Relaxed structures from a DFT study of Hf(NMe2)4 adsorbed on chlorinated monoclinic HfO2(-111), with 2.3 terminal Cl and 6.9 bridging Cl per nm²

They can include metastable forms and reference structures, such as a clean host or a free molecule. Learned potentials proposed many of the starting structures, and made any amorphous part.

A slab (C8Cl24H24Hf37N4O60), relaxed in r2SCAN+rVV10 with the first 42 atoms held:
157
Lattice="11.8704 0 0 -4.9449 11.0328 0 0 0 35" pbc="T T F"
Cl 4.511 2.11 5
Cl -1.092 5.788 5.001
Cl 5.171 9.465 5
Cl -0.351 2.509 5.469
Cl 5.913 6.187 5.468
Cl 0.31 9.863 5.469
Cl 7.944 3.608 5.684
Cl 2.34 7.286 5.684
Cl -3.265 10.963 5.684
Cl 7.888 0.628 5.99
Cl 2.283 4.305 5.99
Cl -3.322 7.982 5.99
O 10.39 0.469 7.192
Hf 9.594 2.335 7.177
O 4.785 4.146 7.191
Hf 3.989 6.012 7.177
O -0.821 7.824 7.192
Hf -1.616 9.69 7.177
Hf 3.752 2.41 7.281
Hf -1.853 6.087 7.281
Hf 4.412 9.765 7.281
O 4.139 0.48 7.472
O -1.466 4.158 7.473
O 4.799 7.835 7.473
Hf 6.124 0.074 7.667
Hf 0.519 3.752 7.667
Hf 6.784 7.429 7.666
O 1.78 2.051 7.759
O 8.045 5.729 7.76
O 2.44 9.406 7.759
Hf 0.452 0.42 7.875
Hf 6.717 4.098 7.874
Hf 1.112 7.775 7.874
O 5.896 2.092 8.122
O 0.29 5.77 8.122
O 6.556 9.447 8.122
O -0.585 2.196 8.509
O 5.681 5.873 8.509
O 0.076 9.551 8.509
O 8.383 2.891 8.671
O 2.777 6.569 8.671
O -2.828 10.246 8.671
O 3.76 2.922 9.388
O -1.845 6.599 9.39
O 4.42 10.276 9.387
O 6.624 0.19 9.747
O 1.019 3.869 9.748
O 7.285 7.545 9.748
O 0.23 0.289 9.986
O 6.495 3.967 9.985
O 0.889 7.644 9.985
Hf 5.439 2.032 10.283
Hf -0.167 5.71 10.284
Hf 6.099 9.388 10.283
O 4.191 0.409 10.45
O -1.413 4.087 10.45
O 4.853 7.764 10.451
Hf -0.274 2.317 10.625
Hf 5.993 5.993 10.623
Hf 0.388 9.669 10.62
Hf 8.527 3.478 10.667
Hf 2.924 7.155 10.666
Hf -2.683 10.832 10.667
O 9.672 1.692 10.827
O 4.068 5.369 10.831
O -1.538 9.046 10.827
Hf 8.429 0.063 10.98
Hf 2.824 3.739 10.98
Hf -2.782 7.416 10.982
O 1.753 1.821 11.296
O 8.019 5.498 11.296
O 2.417 9.173 11.293
O 7.239 1.911 11.513
O 1.633 5.587 11.514
O -3.972 9.262 11.519
O 4.497 2.841 11.884
O -1.111 6.515 11.888
O 5.158 10.201 11.881
O -0.125 2.908 12.649
O 6.142 6.581 12.646
O 0.541 10.26 12.636
O -2.368 10.942 12.749
O 8.848 3.591 12.751
O 3.242 7.262 12.75
O 7.976 0.001 13.14
O 2.372 3.681 13.143
O -3.235 7.354 13.149
Hf 1.542 1.68 13.411
Hf 7.813 5.354 13.414
Hf 2.209 9.033 13.409
O 0.21 0.056 13.509
O 6.471 3.738 13.506
O 0.869 7.415 13.505
Hf 7.733 2.023 13.571
Hf 2.128 5.702 13.566
Hf -3.477 9.376 13.574
O 9.72 1.622 13.799
O 4.111 5.3 13.821
O -1.491 8.977 13.797
Hf 4.498 3.368 13.989
Hf -1.106 7.046 13.99
Hf 5.16 10.724 13.986
O 3.455 1.631 14.113
O -2.148 5.306 14.143
Hf 4.914 7.12 14.141
O 4.128 8.982 14.107
Hf -0.694 10.802 14.125
Hf -1.359 3.442 14.151
Cl 5.972 1.462 15.246
Cl 0.392 5.145 15.258
Cl 6.644 8.831 15.276
Cl 0.306 2.154 15.612
Cl 6.587 5.848 15.613
Cl 0.972 9.523 15.601
Cl 8.563 3.224 15.802
Cl 2.989 6.944 15.818
Cl -2.605 10.616 15.809
Cl 3.789 3.654 16.296
Cl -1.822 7.378 16.283
Cl 4.402 11.02 16.268
H -1.543 4.736 17.297
H 6.809 0.49 17.799
H -4.574 10.531 17.779
H -0.279 3.682 17.97
C -1.106 4.346 18.231
H 7.055 2.179 18.274
H 1.473 1.68 18.5
H 8.152 4.922 18.554
C 6.971 1.16 18.657
H 5.879 9.986 18.68
H -0.688 5.222 18.753
C 6.828 10.519 18.774
N 9.783 3.656 19.024
H 3.09 9.732 19.053
N -0.31 0.823 19.274
H 6.067 1.104 19.285
N 8.156 0.79 19.387
C 8.702 4.535 19.425
H -4.383 9.938 19.436
C 0.933 1.547 19.451
Hf 9.864 1.782 19.835
H 0.749 2.55 19.858
C 3.153 10.461 19.877
H 9.066 5.402 19.996
H 1.613 1.034 20.148
H 7.98 4.005 20.056
H 4.05 10.22 20.462
H 2.287 10.298 20.535
N 9.838 1.932 21.876
H 7.75 2.138 21.974
H 0.037 1.714 22.17
C 8.623 2.155 22.631
C 10.996 1.899 22.742
H 8.634 3.124 23.154
H -0.742 2.846 23.288
H 8.475 1.378 23.397
H 10.914 1.102 23.497

A slab (C8Cl24H24Hf37N4O60), relaxed in r2SCAN+rVV10 with the first 42 atoms held:
157
Lattice="11.8704 0 0 -4.9449 11.0328 0 0 0 35" pbc="T T F"
Cl 4.511 2.11 5
Cl -1.092 5.788 5.001
Cl 5.171 9.465 5
Cl -0.351 2.509 5.469
Cl 5.913 6.187 5.468
Cl 0.31 9.863 5.469
Cl 7.944 3.608 5.684
Cl 2.34 7.286 5.684
Cl -3.265 10.963 5.684
Cl 7.888 0.628 5.99
Cl 2.283 4.305 5.99
Cl -3.322 7.982 5.99
O 10.39 0.469 7.192
Hf 9.594 2.335 7.177
O 4.785 4.146 7.191
Hf 3.989 6.012 7.177
O -0.821 7.824 7.192
Hf -1.616 9.69 7.177
Hf 3.752 2.41 7.281
Hf -1.853 6.087 7.281
Hf 4.412 9.765 7.281
O 4.139 0.48 7.472
O -1.466 4.158 7.473
O 4.799 7.835 7.473
Hf 6.124 0.074 7.667
Hf 0.519 3.752 7.667
Hf 6.784 7.429 7.666
O 1.78 2.051 7.759
O 8.045 5.729 7.76
O 2.44 9.406 7.759
Hf 0.452 0.42 7.875
Hf 6.717 4.098 7.874
Hf 1.112 7.775 7.874
O 5.896 2.092 8.122
O 0.29 5.77 8.122
O 6.556 9.447 8.122
O -0.585 2.196 8.509
O 5.681 5.873 8.509
O 0.076 9.551 8.509
O 8.383 2.891 8.671
O 2.777 6.569 8.671
O -2.828 10.246 8.671
O 3.761 2.922 9.388
O -1.845 6.598 9.389
O 4.42 10.276 9.387
O 6.624 0.191 9.748
O 1.02 3.869 9.747
O 7.284 7.544 9.747
O 0.229 0.289 9.985
O 6.495 3.966 9.986
O 0.89 7.644 9.986
Hf 5.44 2.031 10.283
Hf -0.166 5.71 10.284
Hf 6.099 9.387 10.282
O 4.193 0.409 10.448
O -1.413 4.087 10.45
O 4.852 7.764 10.451
Hf -0.273 2.315 10.623
Hf 5.993 5.992 10.622
Hf 0.386 9.672 10.626
Hf 8.528 3.477 10.668
Hf 2.922 7.154 10.667
Hf -2.682 10.833 10.666
O 9.672 1.691 10.831
O 4.067 5.368 10.828
O -1.538 9.046 10.829
Hf 8.428 0.062 10.98
Hf 2.823 3.739 10.98
Hf -2.781 7.417 10.981
O 1.755 1.821 11.292
O 8.022 5.496 11.296
O 2.413 9.175 11.295
O 7.238 1.91 11.517
O 1.633 5.585 11.518
O -3.97 9.264 11.511
O 4.495 2.837 11.886
O -1.107 6.52 11.885
O 5.155 10.195 11.882
O -0.122 2.908 12.641
O 6.144 6.582 12.641
O 0.532 10.26 12.649
O -2.357 10.944 12.747
O 8.848 3.586 12.753
O 3.238 7.262 12.75
O 7.976 0.003 13.143
O 2.374 3.676 13.145
O -3.232 7.355 13.146
Hf 1.549 1.675 13.411
Hf 7.816 5.356 13.412
Hf 2.204 9.034 13.41
O 0.206 0.061 13.49
O 6.474 3.737 13.508
O 0.869 7.409 13.513
Hf 7.734 2.023 13.572
Hf 2.129 5.698 13.572
Hf -3.476 9.381 13.566
O 9.718 1.622 13.814
O 4.114 5.3 13.805
O -1.491 8.973 13.811
Hf 4.5 3.367 13.984
Hf -1.104 7.045 13.991
Hf 5.161 10.723 13.983
O 3.457 1.629 14.139
Hf -1.348 3.44 14.142
O -2.139 5.304 14.122
Hf 4.911 7.123 14.132
O 4.118 8.985 14.111
Hf -0.7 10.797 14.154
Cl 6.636 8.826 15.243
Cl 5.987 1.47 15.268
Cl 0.387 5.138 15.273
Cl 0.329 2.157 15.599
Cl 6.588 5.855 15.607
Cl 0.984 9.518 15.608
Cl 8.589 3.257 15.815
Cl 2.994 6.938 15.816
Cl -2.658 10.587 15.79
Cl 3.797 3.701 16.285
Cl -1.8 7.339 16.301
Cl 4.439 11.014 16.284
H 4.493 0.05 17.6
H 3.555 1.518 17.915
H -0.859 3.313 17.867
H 6.25 8.112 17.936
H 7.989 8.357 18.182
H 1.556 3.734 18.348
C 3.982 0.632 18.386
H 10.277 1.821 18.467
C -0.907 2.628 18.729
C 7.013 8.42 18.668
H -1.031 8.998 18.828
H 4.655 9.749 18.924
N -1.977 10.88 19.038
H 4.769 0.961 19.085
N 0.396 2.109 19.066
N 6.762 9.755 19.153
C 1.362 3.171 19.273
H 6.982 7.674 19.479
Hf 1.057 0.27 19.63
H 2.329 2.767 19.605
H -1.344 3.204 19.559
C -1.43 9.663 19.608
C 5.423 9.892 19.696
H 1.029 3.888 20.039
H -2.203 9.098 20.144
H 5.275 10.893 20.122
H -0.621 9.87 20.324
H 5.235 9.168 20.504
N 1.028 0.246 21.674
H 7.724 9.193 21.794
H 1.21 2.322 21.944
C -4.008 10.059 22.447
C 1.152 1.403 22.532
H -3.103 9.884 23.051
H 7.011 10.085 23.145
H 2.053 1.353 23.163
H 0.29 1.5 23.21

A slab (C8Cl24H24Hf37N4O60), relaxed in r2SCAN+rVV10 with the first 42 atoms held:
157
Lattice="11.8704 0 0 -4.9449 11.0328 0 0 0 35" pbc="T T F"
Cl 4.511 2.11 5
Cl -1.092 5.788 5.001
Cl 5.171 9.465 5
Cl -0.351 2.509 5.469
Cl 5.913 6.187 5.468
Cl 0.31 9.863 5.469
Cl 7.944 3.608 5.684
Cl 2.34 7.286 5.684
Cl -3.265 10.963 5.684
Cl 7.888 0.628 5.99
Cl 2.283 4.305 5.99
Cl -3.322 7.982 5.99
O 10.39 0.469 7.192
Hf 9.594 2.335 7.177
O 4.785 4.146 7.191
Hf 3.989 6.012 7.177
O -0.821 7.824 7.192
Hf -1.616 9.69 7.177
Hf 3.752 2.41 7.281
Hf -1.853 6.087 7.281
Hf 4.412 9.765 7.281
O 4.139 0.48 7.472
O -1.466 4.158 7.473
O 4.799 7.835 7.473
Hf 6.124 0.074 7.667
Hf 0.519 3.752 7.667
Hf 6.784 7.429 7.666
O 1.78 2.051 7.759
O 8.045 5.729 7.76
O 2.44 9.406 7.759
Hf 0.452 0.42 7.875
Hf 6.717 4.098 7.874
Hf 1.112 7.775 7.874
O 5.896 2.092 8.122
O 0.29 5.77 8.122
O 6.556 9.447 8.122
O -0.585 2.196 8.509
O 5.681 5.873 8.509
O 0.076 9.551 8.509
O 8.383 2.891 8.671
O 2.777 6.569 8.671
O -2.828 10.246 8.671
O 3.76 2.921 9.389
O -1.846 6.598 9.387
O 4.42 10.276 9.388
O 6.624 0.19 9.748
O 1.019 3.867 9.747
O 7.284 7.545 9.748
O 0.23 0.29 9.985
O 6.495 3.966 9.986
O 0.889 7.644 9.985
Hf 5.439 2.032 10.284
Hf -0.166 5.709 10.282
Hf 6.099 9.387 10.282
O 4.192 0.409 10.449
O -1.414 4.087 10.451
O 4.852 7.764 10.451
Hf -0.273 2.315 10.623
Hf 5.992 5.993 10.624
Hf 0.388 9.67 10.623
Hf 8.527 3.476 10.667
Hf 2.923 7.155 10.667
Hf -2.681 10.833 10.666
O 9.671 1.691 10.828
O 4.067 5.368 10.829
O -1.538 9.046 10.829
Hf 8.428 0.061 10.981
Hf 2.825 3.738 10.982
Hf -2.782 7.417 10.979
O 1.756 1.82 11.296
O 8.019 5.497 11.296
O 2.415 9.174 11.294
O 7.238 1.908 11.517
O 1.634 5.584 11.514
O -3.971 9.266 11.514
O 4.497 2.841 11.886
O -1.11 6.519 11.882
O 5.158 10.199 11.882
O -0.123 2.904 12.641
O 6.139 6.578 12.646
O 0.537 10.261 12.642
O 3.241 7.261 12.749
O 8.842 3.584 12.751
O -2.361 10.943 12.751
O 2.372 3.677 13.148
O -3.235 7.357 13.14
O 3.032 11.031 13.142
Hf 1.549 1.678 13.413
Hf 7.807 5.355 13.412
Hf 2.207 9.031 13.413
O 0.211 0.062 13.506
O 6.473 3.734 13.515
O 0.867 7.412 13.498
Hf 7.732 2.019 13.572
Hf 2.127 5.701 13.568
Hf -3.476 9.38 13.565
O 9.717 1.621 13.809
O 4.11 5.297 13.817
O -1.493 8.977 13.812
Hf 4.5 3.367 13.996
Hf -1.107 7.044 13.982
Hf 5.161 10.722 13.985
O 3.463 1.628 14.125
Hf -1.357 3.443 14.133
O -2.148 5.306 14.112
Hf 4.909 7.119 14.144
O 4.125 8.981 14.112
Hf -0.69 10.796 14.141
Cl 0.37 5.144 15.244
Cl 5.99 1.458 15.265
Cl 6.648 8.828 15.25
Cl 0.313 2.17 15.609
Cl 6.583 5.853 15.613
Cl 0.975 9.507 15.602
Cl 8.593 3.256 15.815
Cl 2.977 6.935 15.81
Cl -2.617 10.611 15.818
Cl 3.803 3.663 16.303
Cl -1.842 7.333 16.281
Cl 4.42 11.009 16.279
H 5.276 0.137 17.816
H 1.482 5.133 17.815
H 5.612 8.462 17.761
H 0.492 6.602 17.951
H 4.758 7.017 18.347
H 6.95 0.28 18.383
C 1.025 5.839 18.526
H -0.988 9.169 18.484
C 5.937 0 18.686
C 5.223 7.956 18.658
H 5.255 10.632 18.991
H 0.278 5.27 19.105
N 0.959 9.672 19.162
H 6.093 7.716 19.29
N 4.27 8.79 19.349
H 3.326 4.768 19.377
N 2.028 6.437 19.371
C -0.396 9.215 19.41
H 5.593 0.711 19.452
H -0.398 8.2 19.835
C 4.867 10.025 19.82
Hf 2.356 8.382 19.884
C 2.798 5.432 20.078
H -0.932 9.865 20.119
H 4.128 10.631 20.357
H 5.7 9.833 20.513
H 2.166 4.803 20.722
H 3.556 5.898 20.718
N 2.372 8.584 21.918
H 4.301 7.776 22.125
H 0.483 9.486 22.093
C 3.476 8.141 22.743
C 1.309 9.145 22.722
H 1.657 10.01 23.308
H 3.183 7.33 23.428
H 0.904 8.413 23.438
H 3.87 8.961 23.363

A slab (C8Cl24H24Hf37N4O60), relaxed in r2SCAN+rVV10 with the first 42 atoms held:
157
Lattice="11.8704 0 0 -4.9449 11.0328 0 0 0 35" pbc="T T F"
Cl 4.511 2.11 5
Cl -1.092 5.788 5.001
Cl 5.171 9.465 5
Cl -0.351 2.509 5.469
Cl 5.913 6.187 5.468
Cl 0.31 9.863 5.469
Cl 7.944 3.608 5.684
Cl 2.34 7.286 5.684
Cl -3.265 10.963 5.684
Cl 7.888 0.628 5.99
Cl 2.283 4.305 5.99
Cl -3.322 7.982 5.99
O 10.39 0.469 7.192
Hf 9.594 2.335 7.177
O 4.785 4.146 7.191
Hf 3.989 6.012 7.177
O -0.821 7.824 7.192
Hf -1.616 9.69 7.177
Hf 3.752 2.41 7.281
Hf -1.853 6.087 7.281
Hf 4.412 9.765 7.281
O 4.139 0.48 7.472
O -1.466 4.158 7.473
O 4.799 7.835 7.473
Hf 6.124 0.074 7.667
Hf 0.519 3.752 7.667
Hf 6.784 7.429 7.666
O 1.78 2.051 7.759
O 8.045 5.729 7.76
O 2.44 9.406 7.759
Hf 0.452 0.42 7.875
Hf 6.717 4.098 7.874
Hf 1.112 7.775 7.874
O 5.896 2.092 8.122
O 0.29 5.77 8.122
O 6.556 9.447 8.122
O -0.585 2.196 8.509
O 5.681 5.873 8.509
O 0.076 9.551 8.509
O 8.383 2.891 8.671
O 2.777 6.569 8.671
O -2.828 10.246 8.671
O 3.76 2.922 9.387
O -1.845 6.599 9.387
O 4.42 10.277 9.389
O 6.625 0.191 9.748
O 1.018 3.868 9.747
O 7.284 7.546 9.748
O 0.229 0.29 9.986
O 6.495 3.967 9.986
O 0.889 7.646 9.985
Hf 5.44 2.033 10.283
Hf -0.166 5.71 10.283
Hf 6.099 9.387 10.283
O 4.193 0.41 10.449
O 4.852 7.765 10.448
O -1.415 4.087 10.45
Hf -0.273 2.315 10.623
Hf 5.991 5.996 10.626
Hf 0.388 9.671 10.623
Hf 8.527 3.477 10.667
Hf 2.922 7.156 10.667
Hf -2.681 10.835 10.665
O 9.672 1.69 10.83
O 4.067 5.37 10.829
O -1.537 9.048 10.831
Hf 8.429 0.061 10.982
Hf 2.823 3.741 10.979
Hf -2.78 7.417 10.978
O 1.755 1.821 11.294
O 8.018 5.499 11.295
O 2.415 9.176 11.296
O 7.238 1.907 11.519
O 1.635 5.589 11.512
O -3.971 9.267 11.511
O 4.498 2.844 11.882
O -1.109 6.519 11.883
O 5.154 10.19 11.888
O -0.122 2.908 12.641
O 6.138 6.587 12.649
O 0.538 10.262 12.644
O -2.36 10.945 12.748
O 8.843 3.587 12.751
O 3.244 7.27 12.752
O 7.978 -0.001 13.149
O 2.372 3.681 13.142
O -3.231 7.36 13.14
Hf 1.548 1.681 13.411
Hf 7.808 5.359 13.409
Hf 2.208 9.033 13.414
O 0.209 0.065 13.5
O 6.475 3.735 13.509
O 0.866 7.417 13.503
Hf 7.734 2.022 13.573
Hf 2.128 5.703 13.57
Hf -3.474 9.383 13.56
O 9.718 1.623 13.806
O 4.115 5.3 13.806
O -1.492 8.98 13.817
Hf 4.501 3.37 13.983
Hf -1.108 7.047 13.988
Hf 5.161 10.723 13.991
O 3.465 1.631 14.113
Hf -1.356 3.447 14.133
O -2.151 5.31 14.117
O 4.115 8.984 14.148
Hf -0.692 10.801 14.139
Hf 4.907 7.122 14.156
Cl 0.367 5.139 15.246
Cl 6.666 8.83 15.246
Cl 5.986 1.47 15.271
Cl 0.316 2.171 15.607
Cl 6.586 5.847 15.607
Cl 0.98 9.523 15.61
Cl 8.593 3.259 15.817
Cl 2.949 6.892 15.802
Cl -2.614 10.621 15.815
Cl 9.4 0.01 16.288
Cl 3.777 3.662 16.281
Cl -1.807 7.337 16.296
H 4.913 8.191 17.171
H 1.374 4.457 17.813
H 2.646 8.807 18.099
H 5.55 4.619 18.224
H 6.028 7.28 18.218
C 5.227 8.024 18.217
H 1.365 6.049 18.59
H 5.648 8.984 18.555
H 7.232 4.939 18.681
H 2.641 2.623 18.814
C 1.394 4.972 18.786
C 6.295 4.466 19.016
N 4.12 7.597 19.027
H 6.476 3.381 19.075
C 3.078 8.604 19.09
H 0.469 4.701 19.317
N 2.573 4.611 19.541
H 3.461 9.561 19.476
H 2.265 8.281 19.749
C 2.644 3.181 19.763
Hf 4.01 5.904 20.18
H 3.559 2.918 20.301
N 5.83 5.011 20.276
H 1.79 2.822 20.357
H 7.741 5.268 21.14
C 6.769 4.799 21.352
H 6.957 3.728 21.521
H 5.044 7.899 21.925
N 3.481 6.492 22.046
H 6.383 5.222 22.281
H 1.846 5.256 22.462
C 4.253 7.581 22.614
H 3.627 8.462 22.823
C 2.414 6.067 22.922
H 1.716 6.89 23.14
H 4.737 7.289 23.558
H 2.8 5.71 23.887

The free adsorbate (C8H24HfN4), relaxed in r2SCAN+rVV10:
37
C8H24HfN4
Hf 0.024 -0.021 -0.032
C 2.938 -0.155 -0.418
N 1.732 -0.92 -0.66
C 1.996 -2.173 -1.325
H 3.641 -0.685 0.242
H 3.472 0.078 -1.352
H 2.703 0.805 0.063
H 2.48 -2.022 -2.302
H 1.065 -2.717 -1.494
H 2.663 -2.816 -0.731
C -0.805 2.949 -0.238
N -0.12 1.835 -0.858
C 0.526 2.224 -2.093
H -1.592 3.355 -0.892
H -1.277 2.644 0.7
H -0.117 3.776 -0.007
H 1.053 1.376 -2.537
H 1.258 3.031 -1.935
H -0.202 2.589 -2.833
C -1.804 -2.364 0.006
N -1.594 -1.085 -0.643
C -2.646 -0.769 -1.58
H -1.006 -2.57 0.729
H -1.815 -3.193 -0.717
H -2.757 -2.394 0.555
H -3.631 -0.734 -1.09
H -2.463 0.203 -2.041
H -2.714 -1.52 -2.382
C 1.067 -0.066 2.935
N -0.028 0.098 2.007
C -1.279 0.345 2.693
H 2 -0.266 2.403
H 1.218 0.833 3.552
H 0.894 -0.905 3.626
H -2.105 0.425 1.98
H -1.528 -0.468 3.392
H -1.25 1.278 3.277
